Relaxed structures: Cmcm TiSi2(021) on Im-3m Ta(110)

3 cells of TiSi2(021) on 11 of Ta(110), with [1-12] along [1-12]; the film is strained by +3.7% and +0.9% in the plane and −0.9% along its normal. The learned potential PET-MAD placed the film on the substrate, for up to three pairs of terminations. DFT then relaxed up to 6 Å on each side of the interface, with the rest of the substrate held and the rest of the film rigid, and the same atoms of each slab alone.

The interface (48 Si, 55 Ta and 24 Ti atoms), relaxed in r2SCAN+rVV10:
127
Lattice="0 8.0687 0 -10.4599 -2.6896 0 0 0 35.84" pbc="T T F"
Ta -8.557 -0.003 6.653
Ta -5.705 -0.003 6.653
Ta -2.852 -0.003 6.653
Ta -9.508 2.687 6.653
Ta -6.656 2.687 6.653
Ta -3.803 2.687 6.653
Ta -0.95 2.687 6.653
Ta -7.607 5.377 6.653
Ta -4.754 5.377 6.653
Ta -1.901 5.377 6.653
Ta 0.001 8.066 6.653
Ta -9.509 -1.346 8.858
Ta -6.656 -1.346 8.858
Ta -7.607 1.344 8.858
Ta -4.754 1.344 8.858
Ta -1.901 1.344 8.858
Ta -8.558 4.034 8.858
Ta -5.705 4.034 8.858
Ta -2.852 4.034 8.858
Ta 0 4.034 8.858
Ta -3.803 6.723 8.858
Ta -0.951 6.723 8.858
Ta -8.558 0 11.223
Ta -5.705 0 11.223
Ta -2.853 0 11.223
Ta 0 0 11.223
Ta -9.509 2.69 11.223
Ta -6.656 2.69 11.223
Ta -3.804 2.69 11.223
Ta -0.951 2.69 11.223
Ta -7.607 5.379 11.223
Ta -4.755 5.379 11.223
Ta -1.902 5.379 11.223
Ta -6.642 -1.355 13.514
Ta -9.495 -1.279 13.521
Ta -4.749 1.294 13.474
Ta -1.896 1.339 13.498
Ta -10.456 1.386 13.524
Ta -7.628 1.359 13.457
Ta -5.712 4.019 13.458
Ta -2.851 3.983 13.497
Ta -3.755 6.687 13.516
Ta -0.932 6.745 13.529
Ta -8.574 4.096 13.554
Ta -6.857 2.848 15.736
Ta -8.264 0.151 15.818
Ta -4.097 2.536 15.822
Ta -0.974 2.745 15.836
Ta -4.698 5.155 15.757
Ta -1.882 5.393 15.817
Ta -5.506 -0.233 15.894
Ta -2.769 0.035 15.943
Ta -0.009 0.137 15.882
Ta -7.529 5.521 15.953
Ta -9.609 2.808 16.065
Si -6.215 1.38 17.648
Si -9.785 0.536 17.697
Si -2.603 2.124 17.716
Si -9.066 4.966 17.972
Si -5.504 6.126 17.985
Si -1.868 6.855 17.978
Ti -4.889 3.53 18.588
Ti -8.32 2.521 18.703
Ti -1.391 4.374 18.683
Ti -4.107 0.235 18.837
Ti -7.612 -0.665 18.856
Ti -0.655 1.05 18.914
Si -7.043 4.824 19.418
Si -3.546 5.734 19.455
Si -0.049 6.533 19.552
Si -6.265 1.691 19.931
Si -9.789 0.783 19.98
Si -2.84 2.602 19.952
Si -9.29 -1.437 20.715
Si -5.795 -0.516 20.704
Si -2.322 0.371 20.733
Si -8.557 3.538 21.118
Si -5.09 4.458 21.057
Si -1.624 5.335 21.116
Ti -7.972 0.964 21.76
Ti -4.492 1.871 21.758
Ti -1.017 2.76 21.754
Ti -7.23 5.749 21.992
Ti -3.746 6.649 22.016
Ti -0.249 7.536 22.023
Si -10.119 2.276 22.649
Si -6.625 3.181 22.64
Si -3.166 4.078 22.646
Si -9.402 -0.835 23.038
Si -5.915 0.062 23.038
Si -2.428 0.958 23.038
Si -8.91 5.02 23.86
Si -5.423 5.917 23.86
Si -1.937 6.813 23.86
Si -8.186 1.906 24.234
Si -4.699 2.803 24.234
Si -1.213 3.699 24.234
Ti -7.601 -0.636 24.847
Ti -4.114 0.261 24.847
Ti -0.627 1.157 24.847
Ti -10.341 3.219 25.105
Ti -6.855 4.115 25.105
Ti -3.368 5.012 25.105
Si -9.744 0.679 25.768
Si -6.257 1.576 25.768
Si -2.771 2.472 25.768
Si -9.045 5.68 26.178
Si -5.559 6.577 26.178
Si -2.072 7.473 26.178
Si -8.554 3.468 26.954
Si -5.068 4.365 26.954
Si -1.581 5.261 26.954
Si -7.795 0.269 27.393
Si -4.308 1.166 27.393
Si -0.822 2.062 27.393
Ti -7.222 5.75 27.995
Ti -3.735 6.647 27.995
Ti -0.249 7.544 27.995
Ti -9.968 1.617 28.204
Ti -6.481 2.514 28.204
Ti -2.994 3.41 28.204
Si -9.358 -0.871 28.875
Si -5.871 0.025 28.875
Si -2.385 0.922 28.875
Si -8.599 3.647 29.253
Si -5.112 4.544 29.253
Si -1.626 5.44 29.253

The strained slab of Cmcm TiSi2(021) alone (48 Si and 24 Ti atoms), relaxed in r2SCAN+rVV10:
72
Lattice="0 8.0687 0 -10.4599 -2.6896 0 0 0 25.6" pbc="T T F"
Si -9.719 0.548 6.987
Si -6.233 1.444 6.987
Si -2.746 2.341 6.987
Si -8.976 5.117 7.282
Si -5.489 6.014 7.282
Si -2.003 6.91 7.282
Ti -8.371 2.6 8.015
Ti -4.884 3.496 8.015
Ti -1.398 4.393 8.015
Ti -7.596 -0.594 8.258
Ti -4.109 0.303 8.258
Ti -0.623 1.199 8.258
Si -7.043 4.874 8.761
Si -3.556 5.771 8.761
Si -0.07 6.667 8.761
Si -9.765 0.738 9.272
Si -6.279 1.634 9.272
Si -2.792 2.531 9.272
Si -9.263 -1.457 10.055
Si -5.777 -0.56 10.055
Si -2.29 0.336 10.055
Si -8.579 3.574 10.441
Si -5.093 4.471 10.441
Si -1.606 5.367 10.441
Ti -7.981 1.005 11.109
Ti -4.495 1.902 11.109
Ti -1.008 2.798 11.109
Ti -7.223 5.772 11.385
Ti -3.737 6.668 11.385
Ti -0.25 7.565 11.385
Si -10.124 2.317 11.989
Si -6.637 3.213 11.989
Si -3.15 4.11 11.989
Si -9.4 -0.801 12.39
Si -5.914 0.095 12.39
Si -2.427 0.992 12.39
Si -8.909 5.054 13.212
Si -5.422 5.95 13.212
Si -1.935 6.847 13.212
Si -8.185 1.94 13.585
Si -4.698 2.836 13.585
Si -1.212 3.733 13.585
Ti -7.599 -0.602 14.198
Ti -4.113 0.294 14.198
Ti -0.626 1.191 14.198
Ti -10.34 3.252 14.457
Ti -6.854 4.149 14.457
Ti -3.367 5.045 14.457
Si -9.743 0.713 15.12
Si -6.256 1.609 15.12
Si -2.769 2.506 15.12
Si -9.044 5.714 15.53
Si -5.558 6.61 15.53
Si -2.071 7.507 15.53
Si -8.553 3.502 16.306
Si -5.066 4.399 16.306
Si -1.58 5.295 16.306
Si -7.794 0.303 16.745
Si -4.307 1.2 16.745
Si -0.82 2.096 16.745
Ti -7.221 5.784 17.347
Ti -3.734 6.681 17.347
Ti -0.247 7.577 17.347
Ti -9.966 1.651 17.555
Ti -6.48 2.547 17.555
Ti -2.993 3.444 17.555
Si -9.357 -0.838 18.226
Si -5.87 0.059 18.226
Si -2.384 0.955 18.226
Si -8.598 3.681 18.605
Si -5.111 4.577 18.605
Si -1.624 5.474 18.605
